Relaxed point defects in GaTeInSe (P-6m2)

Each is one defect in a periodic cell, named by the atoms that it adds and removes. Nearby atoms may have rearranged, and its site needn't be the most stable one. Unless it was free, the lattice is the bulk crystal's, which may come from another functional.

One In vacancy (Ga14In13Se14Te14, charge -1), relaxed in r2SCAN+rVV10:
55
Lattice="8.089 7.0053 0 -2.0223 10.5079 0 0 0 16.9399" pbc="T T T"
Ga 0.033 2.317 1.212
Ga 2.025 5.838 1.213
Ga 6.074 5.829 1.213
Ga 4.05 9.334 1.214
Ga 0.012 9.366 1.211
Ga 1.998 12.837 1.212
Ga 6.076 12.847 1.212
Te 0.017 4.652 2.486
Te 4.059 4.661 2.493
Te 2.032 8.174 2.493
Te 6.097 8.171 2.484
Te 0.022 11.67 2.548
Te 4.051 11.679 2.477
Te 6.101 15.183 2.487
Se 6.035 5.815 5.746
Se 1.993 5.868 5.737
Se 4.062 9.363 5.737
Se 6.054 12.85 5.701
Se 0.237 2.198 6.369
Se -0.022 9.642 6.384
Se 1.762 12.676 6.382
In -0.022 4.737 7.063
In 4.01 4.722 7.071
In 6.015 8.137 7.067
In 2.079 8.169 7.073
In 4.105 11.666 7.072
In 6.01 15.135 7.073
In 0 11.667 8.466
In -0.022 4.737 9.849
In 4.012 4.722 9.849
In 6.014 8.133 9.844
In 4.108 11.662 9.846
In 2.08 8.166 9.856
In 6.012 15.131 9.855
Se 0.238 2.195 10.543
Se -0.021 9.635 10.549
Se 1.765 12.674 10.538
Se 6.036 5.815 11.176
Se 1.991 5.86 11.184
Se 4.068 9.362 11.185
Se 6.055 12.844 11.222
Te 0.016 4.652 14.447
Te 4.059 4.66 14.443
Te 2.034 8.173 14.441
Te 0.023 11.671 14.388
Te 6.102 15.183 14.446
Te 6.097 8.171 14.45
Te 4.052 11.679 14.457
Ga 0.032 2.318 15.723
Ga 2.024 5.836 15.722
Ga 6.074 5.828 15.722
Ga 4.05 9.334 15.722
Ga 0.013 9.366 15.722
Ga 2 12.836 15.724
Ga 6.075 12.847 15.723

One In vacancy (Ga14In13Se14Te14, charge -3), relaxed in r2SCAN+rVV10:
55
Lattice="8.089 7.0053 0 -2.0223 10.5079 0 0 0 16.9399" pbc="T T T"
Ga 2.061 5.826 1.247
Ga 6.1 5.82 1.248
Ga 4.081 9.328 1.246
Ga 6.1 12.834 1.247
Ga 0.046 2.319 1.256
Ga 0.03 9.342 1.254
Ga 2.044 12.828 1.252
Te 0.047 4.656 2.533
Te 4.092 4.652 2.542
Te 2.067 8.163 2.53
Te 6.116 8.157 2.532
Te 4.088 11.664 2.529
Te 6.117 15.164 2.539
Te 0.049 11.661 2.563
Se 6.022 5.865 5.84
Se 3.978 9.351 5.846
Se 6.031 12.856 5.831
Se -0.001 2.308 5.867
Se 1.993 5.831 5.852
Se -0.05 9.431 5.884
Se 1.914 12.809 5.905
In -0.04 4.588 7.047
In 1.895 8.216 7.046
In 6.098 15.227 7.042
In 4.027 4.594 7.06
In 6.083 8.236 7.054
In 3.948 11.734 7.052
In -0.038 11.719 8.991
In 1.935 8.195 9.844
In 6.071 15.21 9.849
In -0.045 4.636 9.854
In 4.037 4.644 9.856
In 6.05 8.233 9.854
In 3.988 11.729 9.859
Se -0.043 9.423 11.032
Se 1.941 12.83 11.048
Se -0.015 2.329 11.068
Se 1.989 5.839 11.102
Se 6.036 5.874 11.112
Se 3.977 9.361 11.108
Se 6.038 12.867 11.131
Te 0.049 11.663 14.446
Te 0.047 4.651 14.462
Te 4.093 4.655 14.453
Te 2.063 8.159 14.46
Te 6.117 8.162 14.469
Te 4.089 11.663 14.467
Te 6.12 15.168 14.462
Ga 0.045 2.32 15.756
Ga 2.059 5.824 15.75
Ga 6.1 5.823 15.752
Ga 0.034 9.34 15.754
Ga 4.075 9.326 15.751
Ga 2.048 12.831 15.751
Ga 6.102 12.834 15.751

One In vacancy (Ga14In13Se14Te14, charge -2, atomic moments summing to 0.7 μB), relaxed in r2SCAN+rVV10:
55
Lattice="8.089 7.0053 0 -2.0223 10.5079 0 0 0 16.9399" pbc="T T T"
Ga 0.039 2.312 1.213
Ga 2.031 5.836 1.215
Ga 6.08 5.829 1.215
Ga 4.056 9.328 1.214
Ga 0.018 9.354 1.212
Ga 2.007 12.835 1.214
Ga 6.079 12.847 1.213
Te 0.022 4.649 2.489
Te 4.068 4.658 2.499
Te 2.04 8.171 2.501
Te 6.104 8.17 2.491
Te 0.03 11.661 2.546
Te 4.06 11.672 2.481
Te 6.104 15.18 2.497
Se 6.053 12.853 5.713
Se 2.001 5.843 5.769
Se 6.046 5.842 5.77
Se 4.024 9.365 5.764
Se 0.135 2.253 6.189
Se -0.03 9.542 6.218
Se 1.847 12.735 6.213
In -0.037 4.706 7.062
In 4.037 4.693 7.072
In 2.028 8.164 7.07
In 6.021 8.179 7.065
In 4.08 11.693 7.069
In 6.035 15.145 7.066
In -0.006 11.675 8.469
In 6.02 8.175 9.849
In -0.035 4.708 9.857
In 4.035 4.694 9.854
In 2.029 8.161 9.855
In 4.08 11.69 9.857
In 6.034 15.144 9.856
Se 0.135 2.253 10.727
Se -0.029 9.539 10.708
Se 1.848 12.736 10.714
Se 2 5.842 11.159
Se 6.044 5.842 11.153
Se 4.027 9.36 11.159
Se 6.054 12.852 11.209
Te 0.024 4.649 14.44
Te 4.068 4.66 14.43
Te 2.043 8.169 14.431
Te 6.103 8.169 14.439
Te 0.03 11.667 14.39
Te 6.104 15.178 14.441
Te 4.057 11.673 14.451
Ga 0.036 2.314 15.719
Ga 2.032 5.834 15.718
Ga 6.079 5.829 15.719
Ga 4.057 9.328 15.719
Ga 0.02 9.356 15.718
Ga 2.008 12.839 15.72
Ga 6.08 12.842 15.72

One Ga vacancy (Ga13In14Se14Te14, charge -1), relaxed in r2SCAN+rVV10:
55
Lattice="8.089 7.0053 0 -2.0223 10.5079 0 0 0 16.9399" pbc="T T T"
Ga 6.201 5.898 1.059
Ga 4.154 9.404 1.073
Ga 2.077 5.867 1.325
Ga 0.177 9.412 1.378
Ga 2.117 12.884 1.357
Ga 6.192 12.902 1.356
Te 6.657 8.509 1.552
Te 0.052 11.774 2.444
Te 0.117 4.743 2.541
Te 4.234 4.808 2.492
Te 2.282 8.21 2.53
Te 4.171 11.646 2.508
Te 6.126 15.294 2.516
Se -0.053 2.326 5.768
Se 2.002 5.851 5.785
Se 6.043 5.868 5.814
Se -0.019 9.34 5.779
Se 4.035 9.35 5.814
Se 1.995 12.861 5.778
Se 6.026 12.864 5.777
In -0.031 4.671 7.008
In -0.029 11.684 7.017
In 4.021 4.68 7.054
In 2.005 8.179 7.053
In 6.048 8.189 7.097
In 4.019 11.7 7.054
In 6.054 15.191 7.052
In -0.042 4.664 9.812
In 3.998 4.661 9.849
In -0.043 11.678 9.819
In 1.976 8.175 9.851
In 6.036 8.176 9.888
In 4.006 11.682 9.853
In 6.04 15.171 9.85
Se -0.023 2.349 11.118
Se 1.963 5.83 11.102
Se 6.022 5.818 11.114
Se 3.989 9.348 11.122
Se -0.045 9.357 11.115
Se 1.964 12.833 11.113
Se 6.036 12.834 11.115
Te 3.951 4.563 14.419
Te 1.921 8.071 14.409
Te 5.977 8.085 14.353
Te 3.983 11.69 14.449
Te 6.122 15.093 14.45
Te -0.084 4.451 14.828
Te -0.152 11.642 14.821
Ga 6.013 5.712 15.591
Ga 3.933 9.294 15.604
Ga 2.021 5.796 15.835
Ga -0.002 9.205 15.888
Ga 2.004 12.839 15.87
Ga 5.963 12.838 15.869
Ga -0.336 2.084 16.054

One Te vacancy (Ga14In14Se14Te13, charge +2), relaxed in r2SCAN+rVV10:
55
Lattice="8.089 7.0053 0 -2.0223 10.5079 0 0 0 16.9399" pbc="T T T"
Ga -0.374 2.538 1.081
Ga 0.017 8.884 1.068
Ga 2.418 13.062 1.074
Ga 2.054 5.81 1.218
Ga 6.108 5.837 1.203
Ga 4.032 9.346 1.212
Ga 6.122 12.861 1.262
Te 0.071 4.635 2.588
Te 4.078 4.657 2.563
Te 6.085 8.143 2.563
Te 2.031 8.197 2.569
Te 4.072 11.677 2.563
Te 6.108 15.225 2.586
Se -0.021 2.342 5.817
Se 1.991 5.847 5.823
Se 6.037 5.846 5.826
Se 4.014 9.349 5.82
Se -0.03 9.36 5.816
Se 1.98 12.844 5.815
Se 6.036 12.852 5.826
In -0.026 4.672 7.089
In 4.017 4.669 7.084
In 1.992 8.188 7.085
In 6.049 8.186 7.085
In -0.027 11.684 7.099
In 4.012 11.688 7.085
In 6.049 15.189 7.089
In -0.023 4.673 9.882
In 4.021 4.674 9.877
In 2.002 8.181 9.879
In 6.045 8.181 9.879
In -0.024 11.681 9.889
In 4.023 11.679 9.88
In 6.044 15.181 9.881
Se 1.994 5.845 11.137
Se 6.037 5.845 11.135
Se -0.028 9.344 11.147
Se 4.019 9.347 11.143
Se 1.996 12.849 11.147
Se 6.039 12.847 11.142
Se -0.03 2.341 11.15
Te 0.032 4.7 14.435
Te 4.076 4.685 14.406
Te 2.084 8.15 14.407
Te 6.076 8.152 14.417
Te 4.11 11.653 14.436
Te 6.073 15.151 14.411
Te 0.034 11.666 14.488
Ga -0.01 2.35 15.621
Ga 0.023 9.291 15.611
Ga 2.075 12.856 15.616
Ga 2.056 5.837 15.718
Ga 6.088 5.831 15.706
Ga 4.059 9.328 15.717
Ga 6.089 12.851 15.743

One Te vacancy (Ga14In14Se14Te13, charge -2), loosely relaxed in r2SCAN+rVV10:
55
Lattice="8.089 7.0053 0 -2.0223 10.5079 0 0 0 16.9399" pbc="T T T"
Ga 0.593 2.32 1.254
Ga 2.077 5.821 1.267
Ga 6.097 5.761 1.273
Ga 4.296 9.372 1.322
Ga 0.435 9.773 1.255
Ga 1.123 12.272 1.281
Ga 6.117 12.958 1.256
Te 4.019 4.435 2.41
Te 6.389 8.139 2.435
Te 3.985 11.774 2.364
Te 6.335 15.376 2.394
Te 0.015 4.684 2.472
Te 2.22 8.17 2.492
Se -0.026 2.351 5.794
Se 1.976 5.863 5.78
Se 6.016 5.853 5.753
Se -0.04 9.379 5.805
Se 4.011 9.366 5.766
Se 1.955 12.847 5.793
Se 6.017 12.869 5.763
In -0.046 4.701 7.038
In 4.005 4.689 7.033
In 1.998 8.2 7.043
In 6.03 8.182 7.028
In 4.007 11.696 7.035
In 6.016 15.2 7.035
In -0.043 11.7 7.103
In -0.05 4.695 9.841
In 4.004 4.693 9.839
In 1.981 8.19 9.846
In 6.014 8.191 9.835
In 4.002 11.694 9.841
In 6.017 15.193 9.84
In -0.046 11.698 9.899
Se -0.074 2.367 11.116
Se 1.974 5.854 11.11
Se 6.016 5.859 11.111
Se -0.053 9.339 11.118
Se 3.994 9.362 11.113
Se 1.989 12.874 11.122
Se 6.013 12.863 11.117
Te -0.027 11.621 14.279
Te 0.005 4.68 14.447
Te 6.062 8.122 14.459
Te 2.11 8.153 14.476
Te 6.102 15.169 14.474
Te 4.047 4.562 14.571
Te 4.017 11.672 14.601
Ga 0.023 2.295 15.756
Ga 2.014 5.827 15.764
Ga 6.075 5.794 15.769
Ga 4.106 9.301 15.82
Ga 0.061 9.366 15.758
Ga 6.085 12.857 15.765
Ga 1.838 12.712 15.878

One Te vacancy (Ga14In14Se14Te13, charge -4), loosely relaxed in r2SCAN+rVV10:
55
Lattice="8.089 7.0053 0 -2.0223 10.5079 0 0 0 16.9399" pbc="T T T"
Ga 0.192 1.779 1.245
Ga 4.074 9.237 1.241
Ga 6.049 5.587 1.26
Ga 2.063 5.758 1.254
Ga -0.012 10.44 1.317
Ga 1.831 12.244 1.312
Ga 6.241 12.827 1.251
Te 3.99 4.298 2.415
Te 0.103 4.385 2.391
Te 1.956 8.194 2.373
Te 6.289 15.305 2.387
Te 6.006 7.953 2.47
Te 4.194 11.611 2.468
Se 0.048 1.997 5.401
Se 5.995 12.859 5.654
Se 5.974 5.743 5.836
Se 1.845 5.692 5.903
Se 0.014 9.242 5.875
Se 4.001 9.278 5.855
Se 1.964 12.805 5.866
In 6.166 8.166 6.943
In -0.114 11.633 7.024
In 4.086 11.669 7.018
In -0.308 4.268 7.134
In 3.93 4.653 7.117
In 1.986 8.002 7.143
In 6.036 15.069 7.059
In 6.183 8.405 9.736
In 0.043 5.402 9.84
In 4.084 11.821 9.807
In -0.124 11.859 9.812
In 6.058 15.222 9.848
In 4.033 4.833 9.916
In 2.052 8.183 9.926
Se -0.007 2.681 11.01
Se 6.111 6.049 11.032
Se -0.017 9.462 11.039
Se 4.107 9.486 11.023
Se 1.972 12.917 11.024
Se 5.818 13.05 11.32
Se 2.317 6.057 11.458
Te 0.002 11.724 14.273
Te 0.016 4.669 14.449
Te 6.048 8.113 14.401
Te 4.077 4.591 14.5
Te 4.096 11.668 14.489
Te 1.98 8.224 14.605
Te 6.165 15.236 14.58
Ga -0.019 2.287 15.747
Ga 2.04 5.806 15.757
Ga 6.056 5.811 15.765
Ga 4.102 9.328 15.754
Ga 1.965 12.738 15.802
Ga 6.115 12.855 15.763
Ga 0.006 9.583 15.92

One Te vacancy (Ga14In14Se14Te13, charge -1, atomic moments summing to 0.6 μB), relaxed in r2SCAN+rVV10:
55
Lattice="8.089 7.0053 0 -2.0223 10.5079 0 0 0 16.9399" pbc="T T T"
Ga 0.311 9.75 1.211
Ga 0.541 2.225 1.265
Ga 6.076 5.726 1.276
Ga 2.021 5.847 1.271
Ga 4.241 9.372 1.309
Ga 1.302 12.367 1.254
Ga 6.106 12.928 1.264
Te 3.963 4.456 2.429
Te 6.324 8.116 2.44
Te 3.938 11.776 2.393
Te 6.31 15.355 2.427
Te 0.014 4.629 2.49
Te 2.145 8.225 2.496
Se -0.032 2.351 5.795
Se 1.972 5.864 5.783
Se 6.011 5.85 5.766
Se -0.047 9.379 5.806
Se 4.003 9.364 5.773
Se 1.953 12.848 5.801
Se 6.012 12.866 5.77
In -0.049 4.698 7.039
In 3.997 4.689 7.04
In 1.989 8.199 7.045
In 6.024 8.184 7.032
In 4.002 11.693 7.041
In 6.014 15.197 7.04
In -0.049 11.697 7.097
In -0.05 4.698 9.838
In 4.002 4.695 9.838
In 1.986 8.189 9.843
In 6.014 8.19 9.834
In 4.006 11.691 9.842
In 6.014 15.189 9.84
In -0.048 11.698 9.887
Se -0.073 2.368 11.109
Se 1.971 5.855 11.109
Se 6.015 5.858 11.109
Se -0.052 9.338 11.106
Se 3.997 9.36 11.116
Se 1.989 12.873 11.111
Se 6.015 12.862 11.119
Te 0.024 11.638 14.236
Te 0.034 4.647 14.496
Te 4.061 4.606 14.545
Te 6.121 8.124 14.515
Te 2.116 8.167 14.493
Te 6.132 15.171 14.481
Te 4.061 11.679 14.583
Ga 0.12 2.259 15.739
Ga 0.07 9.411 15.705
Ga 2.032 5.842 15.777
Ga 6.096 5.776 15.783
Ga 4.124 9.316 15.814
Ga 1.895 12.746 15.81
Ga 6.115 12.857 15.777

One Te vacancy (Ga14In14Se14Te13, charge -5, atomic moments summing to 0.6 μB), loosely relaxed in r2SCAN+rVV10:
55
Lattice="8.089 7.0053 0 -2.0223 10.5079 0 0 0 16.9399" pbc="T T T"
Ga 6.022 5.591 1.247
Ga 2.075 5.715 1.236
Ga 4.056 9.221 1.23
Ga 6.147 12.776 1.235
Ga 0.285 1.834 1.267
Ga 1.792 12.311 1.307
Ga 0.023 10.459 1.567
Te 1.963 8.123 2.341
Te 4 4.332 2.448
Te 0.069 4.42 2.375
Te 6.042 7.973 2.417
Te 6.201 15.195 2.358
Te 4.151 11.554 2.481
Se 0.041 1.99 5.389
Se 5.994 12.844 5.649
Se 5.978 5.727 5.826
Se 0.016 9.229 5.838
Se 1.839 5.672 5.912
Se 4 9.255 5.855
Se 1.966 12.796 5.862
In 6.168 8.144 6.936
In -0.117 11.614 7.001
In 4.088 11.651 7.009
In -0.323 4.246 7.132
In 3.935 4.643 7.117
In 1.972 7.992 7.14
In 6.049 15.058 7.051
In 6.194 8.414 9.729
In 0.04 5.413 9.819
In 4.095 11.834 9.8
In -0.116 11.855 9.795
In 6.064 15.237 9.845
In 4.038 4.846 9.918
In 2.061 8.2 9.924
Se 0.01 2.688 10.997
Se 6.116 6.062 11.038
Se -0.01 9.473 11.044
Se 4.122 9.5 11.019
Se 1.975 12.919 11.012
Se 5.827 13.061 11.317
Se 2.306 6.068 11.446
Te 0.019 11.729 14.322
Te 4.091 4.637 14.411
Te 0.018 4.677 14.415
Te 6.047 8.12 14.4
Te 4.113 11.655 14.418
Te 6.187 15.256 14.645
Te 1.951 8.237 14.654
Ga 2.053 5.781 15.732
Ga 4.094 9.341 15.74
Ga 6.099 12.829 15.744
Ga -0.017 2.308 15.764
Ga 6.04 5.809 15.752
Ga 2.022 12.796 15.787
Ga 0.009 9.641 16.093

One Se vacancy (Ga14In14Se13Te14, charge -2), relaxed in r2SCAN+rVV10:
55
Lattice="8.089 7.0053 0 -2.0223 10.5079 0 0 0 16.9399" pbc="T T T"
Ga 0.014 2.335 1.194
Ga 2.033 5.83 1.234
Ga 6.087 5.831 1.226
Ga 0.014 9.333 1.228
Ga 4.05 9.33 1.232
Ga 2.04 12.843 1.236
Ga 6.077 12.841 1.23
Te 0.018 4.646 2.51
Te 4.076 4.673 2.514
Te 2.041 8.16 2.521
Te 6.105 8.178 2.498
Te 0.016 11.677 2.506
Te 4.074 11.661 2.513
Te 6.094 15.171 2.518
Se 2.137 13.021 5.741
Se 3.81 9.326 5.833
Se -0.068 9.47 5.847
Se 1.811 5.67 5.9
Se 6.087 6.151 5.897
Se 6.068 12.86 5.902
In 1.772 1.594 6.8
In -0.196 3.998 6.954
In 4.053 4.805 7.046
In 6.145 8.675 6.999
In 3.967 11.702 7.048
In 1.817 8.096 7.076
In 6.023 15.258 7.059
In 0.048 4.491 9.745
In 0.122 11.611 9.688
In 6.137 8.155 9.804
In 4.098 4.645 9.86
In 1.997 8.117 9.872
In 4.027 11.647 9.853
In 6.107 15.166 9.866
Se 6.119 12.774 11.044
Se 2.014 5.757 11.093
Se 4.036 9.297 11.108
Se 0.075 2.232 11.171
Se 6.094 5.819 11.153
Se 0.02 9.29 11.184
Se 2.071 12.849 11.179
Te 0.027 4.668 14.446
Te 6.09 8.157 14.449
Te 0.043 11.661 14.446
Te 6.096 15.166 14.449
Te 4.067 4.665 14.456
Te 2.053 8.158 14.458
Te 4.078 11.661 14.472
Ga 0.022 2.326 15.706
Ga 2.033 5.828 15.745
Ga 6.083 5.825 15.736
Ga 0.017 9.333 15.736
Ga 4.061 9.322 15.745
Ga 2.037 12.84 15.744
Ga 6.086 12.841 15.741

One Se vacancy (Ga14In14Se13Te14, charge -4), relaxed in r2SCAN+rVV10:
55
Lattice="8.089 7.0053 0 -2.0223 10.5079 0 0 0 16.9399" pbc="T T T"
Ga 0.007 2.361 1.226
Ga 6.093 5.822 1.218
Ga 0.016 9.339 1.216
Ga 4.056 9.324 1.24
Ga 2.044 12.837 1.224
Ga 6.091 12.824 1.232
Ga 2.017 5.822 1.251
Te 4.079 4.669 2.515
Te 2.036 8.173 2.529
Te 6.111 8.167 2.524
Te 0.018 11.682 2.512
Te 4.073 11.669 2.521
Te 6.102 15.176 2.515
Te 0.018 4.657 2.593
Se 2.052 12.894 5.82
Se 1.964 5.8 5.911
Se 6.04 5.99 5.901
Se 3.928 9.34 5.863
Se -0.013 9.353 5.853
Se 6.045 12.895 5.936
In 1.611 1.477 6.796
In -0.082 4.057 6.787
In 6.39 8.57 6.919
In 4.055 4.698 7.081
In 1.946 8.145 7.119
In 3.996 11.675 7.074
In 6.038 15.255 7.08
In 0.029 4.543 9.655
In 0.047 11.64 9.7
In 6.063 8.179 9.776
In 4.073 4.652 9.89
In 1.987 8.168 9.911
In 3.993 11.666 9.879
In 6.075 15.194 9.879
Se 6.095 12.796 11.044
Se 0.024 2.293 11.149
Se 1.997 5.792 11.1
Se 6.07 5.816 11.183
Se -0.02 9.308 11.208
Se 3.989 9.352 11.189
Se 2.03 12.857 11.203
Te 0.03 4.681 14.42
Te 4.079 4.67 14.417
Te 2.055 8.161 14.429
Te 6.097 8.184 14.438
Te 0.028 11.67 14.439
Te 4.051 11.654 14.405
Te 6.088 15.162 14.408
Ga 0.019 2.352 15.716
Ga 2.038 5.829 15.737
Ga 6.09 5.832 15.709
Ga 0.01 9.316 15.708
Ga 4.053 9.335 15.731
Ga 2.042 12.845 15.714
Ga 6.064 12.818 15.714

One interstitial In atom (Ga14In15Se14Te14, charge +3), relaxed in r2SCAN+rVV10:
57
Lattice="8.089 7.0053 0 -2.0223 10.5079 0 0 0 16.9399" pbc="T T T"
Ga 0.031 2.414 1.025
Ga 6.005 5.8 1.012
Ga 0.088 9.306 1.027
Ga 2.03 5.843 1.173
Ga 3.914 9.383 1.174
Ga 6.103 12.705 1.18
Ga 2.134 12.921 1.183
Te 6.11 8.159 2.227
Te 6.084 15.211 2.243
Te 0.003 11.654 2.275
Te 0.056 4.627 2.484
Te 4.087 4.713 2.474
Te 1.99 8.163 2.5
Te 4.073 11.669 2.507
In 6.063 17.505 4.232
Se 2 5.839 5.784
Se 4.079 9.339 5.808
Se 1.971 12.805 5.816
Se 6.021 12.89 5.807
Se -0.012 2.26 5.978
Se 6.102 5.883 5.965
Se -0.077 9.369 6.001
In 3.957 4.607 7.094
In -0.04 4.77 7.086
In 2.113 8.14 7.101
In 4.028 11.675 7.096
In 5.985 8.22 7.281
In 0.061 11.713 7.291
In 6.032 15.097 7.279
In -0.037 4.66 9.899
In 4.045 4.679 9.909
In 2.001 8.195 9.914
In 4.024 11.677 9.896
In 6.034 15.158 10.046
In 6.024 8.194 10.052
In 0.001 11.695 10.057
Se 1.991 5.837 11.112
Se -0.026 2.375 11.221
Se 6.014 5.836 11.229
Se -0.008 9.326 11.215
Se 3.972 9.377 11.211
Se 6.04 12.793 11.199
Se 2.048 12.882 11.201
Te 4.026 4.641 14.377
Te 0.029 4.713 14.372
Te 2.091 8.144 14.357
Te 6.081 8.191 14.375
Te 0.046 11.677 14.361
Te 6.096 15.153 14.372
Te 4.072 11.68 14.472
Ga 6.057 5.825 15.538
Ga 0.028 2.363 15.551
Ga 0.049 9.325 15.551
Ga 2.033 5.845 15.678
Ga 4.057 9.318 15.665
Ga 2.007 12.843 15.67
Ga 6.099 12.862 15.67

One interstitial In atom (Ga14In15Se14Te14, charge -1), relaxed in r2SCAN+rVV10:
57
Lattice="8.089 7.0053 0 -2.0223 10.5079 0 0 0 16.9399" pbc="T T T"
Ga 4.13 9.357 1.143
Ga 6.173 12.77 1.138
Ga 2.249 12.892 1.102
Ga 0.087 2.37 1.179
Ga 2.133 5.822 1.198
Ga 6.114 5.864 1.159
Ga 0.135 9.308 1.153
Te 0.195 11.708 2.316
Te 6.142 15.143 2.34
Te 2.163 8.171 2.447
Te 0.119 4.677 2.487
Te 4.164 4.661 2.48
Te 6.157 8.192 2.452
Te 4.172 11.673 2.466
In -1.619 10.454 4.541
Se 0.036 8.254 5.299
Se 3.973 9.344 5.821
Se -0.16 2.612 5.945
Se 1.768 12.669 5.915
Se 2.089 5.711 5.979
Se 6.038 5.831 6.008
Se 5.769 12.866 5.973
In 1.968 8.158 7.041
In 5.994 8.266 7.13
In 6.209 15.278 7.139
In 3.995 4.43 7.206
In -0.157 4.889 7.17
In -0.351 11.393 7.172
In 3.83 11.628 7.182
In 1.923 8.33 9.843
In -0.076 4.787 9.947
In 6.033 8.31 9.91
In -0.031 12.002 9.92
In 6.109 15.316 9.92
In 4.046 4.695 9.97
In 3.944 11.771 9.967
Se 1.99 5.975 11.11
Se 6.063 5.963 11.135
Se 3.959 9.397 11.164
Se -0.013 9.521 11.179
Se 5.982 12.978 11.188
Se -0.139 2.499 11.277
Se 2.039 12.965 11.371
Te 0.138 4.699 14.405
Te 4.152 4.722 14.386
Te 2.133 8.169 14.396
Te 6.179 8.203 14.414
Te 4.176 11.677 14.353
Te 6.165 15.196 14.428
Te 0.117 11.693 14.457
Ga 2.177 12.89 15.627
Ga 0.092 2.374 15.693
Ga 2.133 5.858 15.712
Ga 6.148 5.874 15.682
Ga 0.112 9.333 15.677
Ga 4.127 9.371 15.662
Ga 6.165 12.837 15.655

One interstitial In atom (Ga14In15Se14Te14, charge -3), relaxed in r2SCAN+rVV10:
57
Lattice="8.089 7.0053 0 -2.0223 10.5079 0 0 0 16.9399" pbc="T T T"
Ga -0.38 2.353 1.02
Ga 2.197 5.652 1.099
Ga 5.956 5.694 1.076
Ga -0.159 9.307 1.124
Ga 2.105 12.156 1.117
Ga 3.823 9.67 1.212
Ga 6.064 12.837 1.156
Te -0.407 11.688 2.205
Te 4.114 4.329 2.342
Te 0.087 4.677 2.304
Te 5.828 8.024 2.265
Te 1.939 8.165 2.328
Te 5.985 15.137 2.4
Te 4.814 11.402 2.951
In 1.996 10.977 3.982
Se 0.392 2.541 5.605
Se 3.845 9.457 5.72
Se 2.161 5.993 5.855
Se 6.147 6.247 5.932
Se 6.172 13.043 5.933
Se -0.028 9.461 5.999
Se 2.203 13.067 6.121
In 0.134 4.742 7.039
In 4.234 5.025 7.21
In 2.031 8.266 7.17
In 6.232 8.939 7.17
In 4.29 11.655 7.159
In 0.06 11.864 7.183
In 5.957 15.413 7.222
In 0.048 4.589 9.814
In 6.237 7.839 9.847
In 2.1 8.174 9.938
In 4.152 11.561 9.902
In 4.171 4.719 9.986
In -0.007 11.703 9.954
In 6.031 15.163 9.991
Se 2.043 5.819 11.137
Se 4.156 9.257 11.142
Se 2.09 12.806 11.096
Se 6.159 12.769 11.127
Se 0.032 2.362 11.212
Se 0.033 9.331 11.151
Se 6.118 5.588 11.509
Te 3.941 4.703 14.222
Te -0.172 11.668 14.323
Te 3.935 11.741 14.324
Te -0.084 4.748 14.384
Te 1.957 8.245 14.443
Te 5.866 8.192 14.396
Te 6.007 15.156 14.399
Ga -0.174 2.372 15.557
Ga 5.934 5.798 15.593
Ga 2.013 5.86 15.626
Ga -0.112 9.386 15.659
Ga 3.926 9.503 15.718
Ga 5.916 12.826 15.669
Ga 1.796 12.951 15.711

One interstitial In atom (Ga14In15Se14Te14, charge +2, atomic moments summing to 0.6 μB), relaxed in r2SCAN+rVV10:
57
Lattice="8.089 7.0053 0 -2.0223 10.5079 0 0 0 16.9399" pbc="T T T"
Ga 0.037 2.383 1.059
Ga 6.021 5.791 1.061
Ga 0.069 9.29 1.064
Ga 3.92 9.378 1.119
Ga 6.099 12.693 1.119
Ga 2.15 12.911 1.124
Ga 2.032 5.833 1.161
Te 6.072 8.174 2.249
Te 0.059 11.66 2.278
Te 6.088 15.139 2.267
Te 0.046 4.631 2.458
Te 4.072 4.683 2.463
Te 2.018 8.155 2.476
Te 4.075 11.658 2.463
In 6.066 17.511 4.226
Se 1.993 5.851 5.827
Se 4.058 9.357 5.816
Se 1.982 12.838 5.827
Se 6.027 12.894 5.829
Se -0.015 2.342 5.98
Se 6.051 5.872 5.984
Se -0.026 9.362 6.003
In 3.944 4.626 7.145
In -0.039 4.789 7.145
In 2.116 8.151 7.144
In 4.025 11.692 7.103
In 5.994 8.239 7.243
In 0.049 11.73 7.252
In 6.037 15.128 7.251
In -0.032 4.682 9.944
In 4.021 4.669 9.943
In 2.014 8.182 9.942
In 4.021 11.683 9.904
In 6.029 8.196 10.014
In -0.007 11.695 10.021
In 6.035 15.168 10.019
Se -0.027 2.365 11.215
Se 1.992 5.844 11.175
Se 6.017 5.845 11.212
Se -0.012 9.334 11.203
Se 3.995 9.377 11.21
Se 6.028 12.818 11.209
Se 2.029 12.862 11.211
Te 0.042 4.682 14.356
Te 4.042 4.66 14.365
Te 2.058 8.137 14.351
Te 6.086 8.176 14.387
Te 0.042 11.667 14.377
Te 4.073 11.665 14.392
Te 6.09 15.154 14.381
Ga 0.025 2.351 15.585
Ga 6.06 5.82 15.587
Ga 0.037 9.318 15.588
Ga 4.037 9.327 15.626
Ga 2.04 12.847 15.629
Ga 6.094 12.824 15.624
Ga 2.033 5.836 15.668
